Relaxed point defects in NbMg2Au3O6 (C2/m)

Each is one defect in a periodic cell, named by the atoms that it adds and removes. Nearby atoms may have rearranged, and its site needn't be the most stable one. Unless it was free, the lattice is the bulk crystal's, which may come from another functional.

Au in place of one Mg atom (Au19Mg11Nb6O36, charge +1), loosely relaxed in r2SCAN:
72
Lattice="-7.1807 0 6.1556 -5.3824 9.3059 -0.0017 -8.9664 0 -6.1606" pbc="T T T"
Nb -14.347 9.218 -6.102
O -9.898 1.576 -5.175
O -12.563 6.171 -5.168
Au -12.556 0.01 -3.076
Au -9.864 1.563 -3.107
Au -12.568 3.138 -3.085
Au -9.847 4.632 -3.122
Au -12.562 6.181 -3.101
Au -15.269 7.734 -3.059
Au -9.867 7.747 -3.083
Au -12.552 9.302 -3.083
Au -7.055 3.077 -2.983
Au -15.252 4.641 -3.043
O -9.888 1.459 -1.062
O -9.773 4.666 -1.076
O -1.702 0.031 -1.02
O -4.593 1.49 -1.01
O -15.239 1.561 -0.987
O -7.208 3.143 -0.974
O -12.584 3.179 -1.035
O -15.174 4.63 -0.988
O -4.581 4.712 -1.03
O -12.581 6.116 -1.042
O -17.958 6.157 -1.026
O -7.206 6.175 -1.019
O -15.27 7.771 -1.022
O -9.89 7.833 -1.034
O -17.875 9.29 -1.023
O -12.488 9.289 -1.031
Mg -10.724 3.082 -0.1
Mg -10.732 6.228 -0.102
Mg -13.449 7.721 -0.061
Mg -13.38 1.539 -0.017
Mg -8.071 1.529 -0.036
Mg -2.761 1.546 -0.041
Au -16.15 3.119 -0.01
Mg -5.425 3.094 0.037
Nb -8.082 4.67 0.035
Mg -16.143 6.203 -0.015
Mg -5.424 6.197 0.042
Mg -18.817 7.743 0.009
Mg -8.098 7.772 -0.044
Nb -16.123 9.286 0.041
Nb -10.787 9.302 0.07
Nb -13.316 4.64 0.184
O -8.95 3.103 0.944
O -14.396 0.015 1.011
O -3.619 0.002 1.025
O -11.564 1.505 1.015
O -3.563 3.184 1.024
O -17.111 4.638 0.977
O -11.536 4.696 0.996
O -14.336 6.153 1.011
O -8.948 6.192 1.011
O -11.651 7.748 1.001
O -17.02 7.766 1.017
O -6.284 7.794 1.043
O -14.371 9.272 1.011
O -6.28 1.509 1.057
O -6.347 4.66 1.065
O -13.883 3.088 1.19
Au -9.107 3.076 2.954
Au -8.947 -0.001 3.074
Au -11.663 1.52 3.084
Au -6.301 1.59 3.107
Au -11.661 4.715 3.061
Au -14.352 6.204 3.079
Au -8.974 6.214 3.07
Au -11.669 7.766 3.057
O -9.459 3.128 4.93
O -11.707 7.841 5.121
Nb -9.996 4.643 6.003

Au in place of one Mg atom (Au19Mg11Nb6O36, charge -1), loosely relaxed in r2SCAN:
72
Lattice="-7.1807 0 6.1556 -5.3824 9.3059 -0.0017 -8.9664 0 -6.1606" pbc="T T T"
O -12.574 6.151 -5.148
O -10.01 1.243 -5.016
Au -12.553 3.091 -3.081
Au -12.546 6.207 -3.077
Au -15.239 7.751 -3.115
Au -9.869 7.757 -3.081
Au -12.561 9.288 -3.083
Au -9.903 1.503 -3.014
Au -7.108 3.069 -3.036
Au -9.889 4.724 -3.017
O -15.025 4.95 -1.162
O -15.111 1.286 -1.135
O -1.749 0.016 -1.04
O -4.547 1.493 -1.022
O -9.881 1.551 -0.983
O -12.586 3.139 -1.034
O -7.209 3.126 -1.013
O -9.822 4.644 -0.995
O -4.464 4.691 -1.013
O -17.95 6.153 -1.039
O -12.514 6.177 -1.006
O -7.218 6.167 -1.037
O -15.256 7.835 -1.048
O -9.879 7.788 -1.021
O -17.866 9.276 -1.028
O -12.525 9.291 -1.031
Au -16.21 3.153 -0.062
Nb -10.752 0.002 0.002
Mg -13.414 1.525 -0.012
Mg -8.07 1.546 -0.004
Mg -2.742 1.511 0.009
Mg -10.771 3.119 0.019
Mg -5.371 3.104 -0.025
Nb -13.46 4.646 0.009
Nb -8.067 4.658 -0.015
Mg -10.756 6.207 0.017
Mg -5.381 6.201 -0.012
Mg -16.14 6.257 -0.022
Mg -18.858 7.735 -0.002
Mg -13.447 7.733 -0.022
Mg -8.059 7.755 0.002
Nb -10.781 9.284 -0.015
O -14.405 0.005 1.025
O -11.609 1.513 1.018
O -6.261 1.53 0.983
O -8.93 3.132 0.991
O -3.548 3.125 1.031
O -6.327 4.625 0.984
O -11.674 4.697 1.018
O -14.344 6.167 1.019
O -8.931 6.169 1.019
O -6.247 7.744 0.987
O -17.026 7.825 1.016
O -11.644 7.801 1.032
O -14.38 9.282 1.011
O -9.054 9.266 1.021
O -14.018 3.112 1.123
O -17.22 4.945 1.138
Au -6.237 1.514 3.015
Au -9.065 3.078 3.006
Au -6.238 4.722 3.003
Au -11.666 1.532 3.076
Au -11.665 4.688 3.081
Au -14.353 6.21 3.07
Au -8.961 6.206 3.07
Au -11.675 7.736 3.093
Au -14.347 9.299 3.063
Au -8.976 9.265 3.077
O -9.374 3.093 4.993
O -11.704 7.757 5.146
Nb -7.183 0.017 6.148
Nb -9.856 4.635 6.151

Mg in place of one Nb atom (Au36Mg25Nb11O72, charge -2, atomic moments summing to 1 μB), relaxed in r2SCAN:
144
Lattice="1.7856 0 12.3162 7.1807 -9.3059 -6.1556 7.1807 9.3059 -6.1556" pbc="T T T"
Au 10.773 -3.092 -9.23
Au 10.774 -0.001 -9.212
Au 10.77 3.09 -9.229
O 10.754 -3.126 -7.175
O 13.442 -1.505 -7.196
O 10.817 -0.001 -7.159
O 13.443 1.506 -7.197
O 10.75 3.124 -7.172
Nb 9.862 -4.677 -6.185
Mg 7.181 -3.103 -6.154
Mg 12.56 -3.097 -6.162
Nb 7.181 0 -6.155
Nb 12.593 0.004 -6.177
Mg 7.182 3.103 -6.157
Mg 12.559 3.099 -6.165
Nb 9.863 4.675 -6.184
Mg 7.185 6.286 -6.154
Mg 9.88 -1.552 -6.148
Mg 9.879 1.552 -6.148
O 6.275 -7.727 -5.123
O 9.032 -6.114 -5.1
O 6.242 -4.641 -5.137
O 9.009 -3.134 -5.141
O 6.311 -1.507 -5.128
O 11.706 -1.505 -5.135
O 8.923 0 -5.129
O 14.306 -0.001 -5.117
O 6.311 1.509 -5.129
O 11.706 1.508 -5.138
O 9.005 3.132 -5.14
O 6.239 4.64 -5.134
O 9.031 6.114 -5.103
O 6.27 7.719 -5.12
Au 6.289 -7.747 -3.125
Au 8.976 -6.212 -3.056
Au 6.287 -4.654 -3.08
Au 8.981 -3.093 -3.086
Au 6.285 -1.555 -3.065
Au 11.683 -1.558 -3.081
Au 8.98 0 -3.071
Au 6.282 1.554 -3.065
Au 11.678 1.564 -3.082
Au 8.976 3.089 -3.087
Au 6.284 4.653 -3.078
Au 8.972 6.211 -3.056
Au 6.281 7.746 -3.123
Au 14.352 0 -3.03
O 3.696 -0.001 -1.052
O 8.95 -6.172 -1.004
O 11.714 -4.664 -1.016
O 6.335 -4.65 -1.02
O 3.576 -3.139 -1.023
O 8.944 -3.147 -1.027
O 6.258 -1.511 -1.007
O 11.638 -1.526 -1.023
O 9.013 -0.001 -1.018
O 14.331 0.002 -1.029
O 6.258 1.51 -1.009
O 11.638 1.525 -1.023
O 3.578 3.138 -1.021
O 8.943 3.141 -1.025
O 6.331 4.651 -1.019
O 11.712 4.662 -1.013
O 8.95 6.173 -1.002
Mg 8.075 -7.762 0.003
Nb 8.072 -4.651 0.007
Mg 5.378 -3.102 0.006
Mg 10.768 -3.101 -0.003
Mg 2.613 -1.511 -0.001
Mg 8.075 -1.544 0.002
Mg 13.534 -1.506 0.006
Mg 0.001 0 0
Nb 5.351 -0.003 0.038
Nb 10.797 0.002 -0.033
Mg 2.614 1.505 0
Mg 8.073 1.543 0.004
Mg 13.535 1.511 0.006
Mg 5.38 3.101 0.008
Mg 10.77 3.101 -0.001
Nb 8.077 4.65 -0.002
Mg 8.073 7.761 0.003
O 7.198 -6.173 1.008
O 4.436 -4.663 1.018
O 9.818 -4.652 1.025
O 7.206 -3.142 1.03
O 12.571 -3.138 1.027
O 4.51 -1.525 1.029
O 9.891 -1.511 1.014
O 1.817 -0.003 1.035
O 7.135 0 1.023
O 4.511 1.525 1.029
O 9.89 1.511 1.013
O 7.205 3.146 1.032
O 12.572 3.139 1.028
O 9.814 4.649 1.025
O 4.434 4.663 1.021
O 7.198 6.172 1.009
O 12.452 0 1.058
Au 1.797 -0.001 3.036
Au 9.869 -7.748 3.129
Au 7.177 -6.211 3.061
Au 4.484 -4.654 3.08
Au 9.865 -4.654 3.083
Au 7.173 -3.09 3.092
Au 4.47 -1.566 3.088
Au 9.866 -1.555 3.071
Au 7.168 -0.001 3.077
Au 4.466 1.556 3.087
Au 9.863 1.554 3.07
Au 7.167 3.091 3.092
Au 4.484 4.652 3.08
Au 9.861 4.653 3.085
Au 7.172 6.21 3.062
Au 9.861 7.745 3.13
O 9.879 -7.72 5.125
O 7.118 -6.115 5.109
O 9.909 -4.64 5.14
O 7.143 -3.133 5.146
O 4.441 -1.508 5.144
O 9.838 -1.509 5.135
O 1.842 0.001 5.123
O 7.225 0 5.135
O 4.443 1.505 5.141
O 9.837 1.506 5.133
O 7.139 3.133 5.147
O 9.905 4.641 5.142
O 7.116 6.114 5.106
O 9.874 7.726 5.129
Mg 8.963 -6.286 6.159
Nb 6.285 -4.675 6.189
Mg 3.589 -3.1 6.171
Mg 6.269 -1.552 6.153
Nb 3.555 -0.004 6.183
Mg 6.268 1.552 6.153
Mg 3.588 3.096 6.167
Nb 6.287 4.676 6.19
O 5.398 -3.124 7.177
O 2.705 -1.506 7.203
O 5.331 0.001 7.165
O 2.706 1.505 7.202
O 5.395 3.126 7.181
Au 5.378 -3.091 9.234
Au 5.374 -0.001 9.217
Au 5.376 3.091 9.236

Mg in place of one Nb atom (Au36Mg25Nb11O72, charge -3), relaxed in r2SCAN:
144
Lattice="1.7856 0 12.3162 7.1807 -9.3059 -6.1556 7.1807 9.3059 -6.1556" pbc="T T T"
Au 10.765 -3.091 -9.229
Au 10.771 -0.002 -9.211
Au 10.769 3.088 -9.228
O 10.752 -3.124 -7.172
O 13.441 -1.511 -7.194
O 10.81 -0.001 -7.157
O 13.443 1.509 -7.194
O 10.75 3.121 -7.17
Nb 9.86 -4.68 -6.193
Mg 7.18 -3.103 -6.152
Mg 12.557 -3.098 -6.162
Nb 7.181 -0.001 -6.155
Nb 12.594 -0.001 -6.185
Mg 12.558 3.096 -6.162
Nb 9.861 4.676 -6.186
Mg 7.182 6.286 -6.154
Mg 9.879 -1.553 -6.146
Mg 9.879 1.551 -6.146
O 6.271 -7.722 -5.124
O 9.033 -6.108 -5.102
O 6.241 -4.639 -5.137
O 9.006 -3.132 -5.143
O 6.308 -1.508 -5.127
O 11.702 -1.505 -5.14
O 8.921 -0.001 -5.129
O 14.302 -0.001 -5.122
O 6.31 1.508 -5.129
O 11.703 1.505 -5.14
O 9.004 3.131 -5.14
O 6.244 4.637 -5.137
O 9.033 6.112 -5.103
O 6.268 7.718 -5.124
Au 6.281 -7.741 -3.123
Au 8.976 -6.214 -3.055
Au 6.286 -4.655 -3.077
Au 3.594 -3.091 -3.082
Au 8.977 -3.094 -3.088
Au 6.283 -1.556 -3.062
Au 11.675 -1.565 -3.084
Au 8.979 0 -3.07
Au 6.285 1.554 -3.063
Au 11.677 1.562 -3.084
Au 3.596 3.088 -3.081
Au 8.977 3.091 -3.086
Au 6.288 4.652 -3.077
Au 8.972 6.214 -3.055
Au 6.277 7.741 -3.123
Au 14.342 -0.004 -3.031
O 8.951 -6.176 -0.998
O 6.33 -4.651 -1.016
O 11.712 -4.667 -1.013
O 3.579 -3.139 -1.021
O 8.942 -3.145 -1.027
O 6.258 -1.512 -1.005
O 11.634 -1.531 -1.022
O 3.701 0 -1.05
O 9.008 -0.001 -1.016
O 14.326 -0.001 -1.025
O 6.259 1.509 -1.005
O 11.636 1.528 -1.023
O 3.581 3.135 -1.018
O 8.941 3.142 -1.024
O 6.331 4.647 -1.016
O 11.711 4.663 -1.012
O 8.95 6.172 -1.001
Mg 8.074 -7.764 0.005
Nb 8.073 -4.656 0
Mg 5.38 -3.102 0.009
Mg 10.766 -3.103 -0.004
Mg 2.611 -1.509 0
Mg 8.073 -1.546 0.002
Mg 13.535 -1.507 0.006
Mg 0 -0.001 0.001
Nb 5.349 0 0.047
Nb 10.798 -0.001 -0.041
Mg 2.612 1.505 0
Mg 8.073 1.544 0.005
Mg 13.536 1.507 0.007
Mg 5.381 3.102 0.01
Mg 10.767 3.101 -0.002
Nb 8.074 4.655 0.006
Mg 8.073 7.763 0.002
O 7.196 -6.173 1.007
O 4.436 -4.665 1.018
O 9.816 -4.649 1.023
O 7.206 -3.144 1.03
O 12.565 -3.136 1.024
O 4.511 -1.529 1.03
O 9.888 -1.511 1.012
O 1.821 -0.001 1.032
O 7.139 -0.001 1.023
O 4.514 1.529 1.029
O 9.889 1.51 1.011
O 7.205 3.144 1.034
O 12.568 3.138 1.027
O 9.817 4.649 1.022
O 4.434 4.665 1.019
O 7.196 6.175 1.005
O 12.446 -0.001 1.057
Au 1.805 0.001 3.038
Au 9.87 -7.744 3.13
Au 7.175 -6.216 3.061
Au 4.483 -4.654 3.081
Au 9.859 -4.654 3.083
Au 7.17 -3.092 3.092
Au 4.47 -1.565 3.091
Au 9.862 -1.555 3.069
Au 7.168 -0.002 3.077
Au 4.472 1.562 3.091
Au 9.865 1.553 3.069
Au 7.17 3.091 3.095
Au 4.483 4.651 3.081
Au 9.861 4.652 3.084
Au 7.171 6.212 3.061
Au 9.867 7.738 3.13
O 9.879 -7.72 5.131
O 7.115 -6.115 5.11
O 9.902 -4.639 5.143
O 7.143 -3.132 5.147
O 4.443 -1.507 5.147
O 9.836 -1.51 5.136
O 1.845 0 5.129
O 7.225 -0.001 5.136
O 4.444 1.503 5.147
O 9.839 1.506 5.133
O 7.14 3.13 5.15
O 9.906 4.637 5.143
O 7.114 6.107 5.109
O 9.876 7.72 5.131
Mg 8.964 -6.288 6.161
Nb 6.285 -4.677 6.192
Mg 3.589 -3.098 6.169
Mg 6.267 -1.552 6.153
Nb 3.553 -0.001 6.192
Mg 6.267 1.552 6.153
Mg 3.59 3.097 6.168
Mg 8.966 3.101 6.159
Nb 6.286 4.679 6.199
O 5.396 -3.123 7.176
O 2.704 -1.511 7.201
O 5.337 0 7.164
O 2.706 1.51 7.201
O 5.395 3.123 7.178
Au 5.377 -0.001 9.218

One Mg vacancy (Au36Mg23Nb12O72, charge -2), relaxed in r2SCAN:
143
Lattice="1.7856 0 12.3162 7.1807 -9.3059 -6.1556 7.1807 9.3059 -6.1556" pbc="T T T"
Au 10.775 -3.099 -9.209
Au 13.432 1.55 -9.188
Au 10.765 3.104 -9.216
O 10.767 -3.133 -7.16
O 13.434 -1.506 -7.189
O 10.814 -0.002 -7.169
O 10.745 3.138 -7.158
O 13.436 1.532 -7.144
Nb 7.179 -9.173 -6.154
Nb 9.766 -4.717 -6.162
Mg 7.179 -3.128 -6.153
Mg 12.537 -3.116 -6.17
Mg 9.875 -1.582 -6.159
Nb 12.559 -0.013 -6.162
Mg 7.178 3.104 -6.152
Nb 9.869 4.664 -6.152
Mg 7.179 6.238 -6.152
Mg 9.866 1.548 -6.145
Mg 12.556 3.102 -6.123
O 6.315 7.775 -5.153
O 9.171 -6.163 -5.055
O 8.987 -3.139 -5.128
O 6.313 -1.493 -5.128
O 11.698 -1.497 -5.12
O 8.921 -0.007 -5.139
O 14.306 -0.004 -5.134
O 6.31 1.515 -5.143
O 11.687 1.506 -5.13
O 8.998 3.141 -5.127
O 6.23 4.655 -5.147
O 9.014 6.159 -5.118
O 6.23 -7.932 -5.045
O 6.143 -4.507 -5.04
Au 8.979 -3.094 -3.078
Au 6.284 -1.551 -3.069
Au 11.668 -1.562 -3.065
Au 3.599 -0.007 -3.086
Au 8.972 0.001 -3.079
Au 14.354 -0.006 -3.076
Au 6.284 1.564 -3.084
Au 11.655 1.556 -3.074
Au 8.978 3.098 -3.071
Au 6.289 4.657 -3.091
Au 8.98 6.215 -3.061
Au 6.287 7.75 -3.105
Au 8.995 -6.227 -3.049
Au 6.277 -4.621 -3.029
Au 11.664 4.658 -3.034
O 8.927 -6.169 -1.012
O 6.315 -4.659 -0.985
O 11.717 -4.65 -1.043
O 3.56 -3.147 -1.028
O 8.942 -3.14 -1.022
O 6.256 -1.52 -1.01
O 11.646 -1.514 -1.008
O 3.65 -0.005 -1.03
O 9.017 0.002 -1.019
O 14.392 0.012 -1.023
O 6.253 1.518 -1.025
O 11.625 1.507 -1.017
O 3.558 3.126 -1.041
O 8.949 3.142 -1.013
O 6.35 4.648 -1.037
O 11.694 4.675 -0.983
O 8.952 6.171 -1.005
Mg 8.071 -7.759 0.003
Nb 8.07 -4.648 0.005
Mg 5.371 -3.099 0.016
Mg 10.772 -3.1 -0.007
Mg 2.659 -1.54 -0.013
Mg 8.072 -1.546 -0.001
Mg 13.484 -1.54 0.02
Nb 5.371 0.008 -0.004
Nb 10.771 0.008 0.003
Mg 2.673 1.56 -0.007
Mg 8.071 1.555 0.001
Mg 13.471 1.56 0.014
Mg 5.359 3.124 -0.004
Mg 10.786 3.125 0.007
Nb 8.072 4.657 0.007
Mg 8.071 7.755 0.003
O 7.214 -6.169 1.02
O 9.826 -4.659 0.994
O 4.424 -4.65 1.049
O 7.202 -3.135 1.026
O 12.585 -3.148 1.035
O 4.499 -1.509 1.015
O 9.886 -1.518 1.012
O 1.753 0.012 1.028
O 7.128 0.002 1.016
O 12.491 -0.004 1.033
O 4.522 1.508 1.02
O 9.891 1.518 1.026
O 7.194 3.141 1.021
O 12.585 3.127 1.049
O 9.797 4.647 1.044
O 4.449 4.674 0.989
O 7.191 6.174 1.011
Au 9.868 -4.625 3.038
Au 4.484 4.661 3.039
Au 7.152 -6.228 3.057
Au 7.17 -3.093 3.083
Au 4.479 -1.561 3.072
Au 9.866 -1.553 3.069
Au 1.792 -0.006 3.081
Au 7.17 -0.001 3.076
Au 12.546 -0.005 3.09
Au 4.49 1.557 3.079
Au 9.859 1.565 3.086
Au 7.168 3.096 3.078
Au 9.859 4.657 3.098
Au 7.169 6.216 3.068
Au 9.858 7.748 3.114
O 10.001 -4.509 5.048
O 9.915 -7.935 5.05
O 6.972 -6.164 5.063
O 7.16 -3.141 5.134
O 4.445 -1.499 5.129
O 9.835 -1.504 5.13
O 1.839 -0.005 5.139
O 7.214 -0.008 5.136
O 4.457 1.505 5.135
O 9.84 1.522 5.144
O 7.144 3.136 5.136
O 7.132 6.158 5.123
O 9.91 4.656 5.154
O 9.825 7.773 5.163
Nb 8.963 -0.014 6.145
Mg 3.586 3.103 6.128
Nb 6.378 -4.717 6.168
Mg 3.606 -3.116 6.175
Mg 6.265 -1.583 6.166
Nb 3.582 -0.013 6.17
Mg 6.274 1.549 6.156
Nb 6.273 4.666 6.153
O 2.709 1.534 7.149
O 5.378 -3.132 7.166
O 2.71 -1.506 7.198
O 5.332 0 7.173
O 5.397 3.141 7.166
Au 5.373 -3.098 9.216
Au 2.714 1.548 9.194
Au 5.379 3.103 9.223
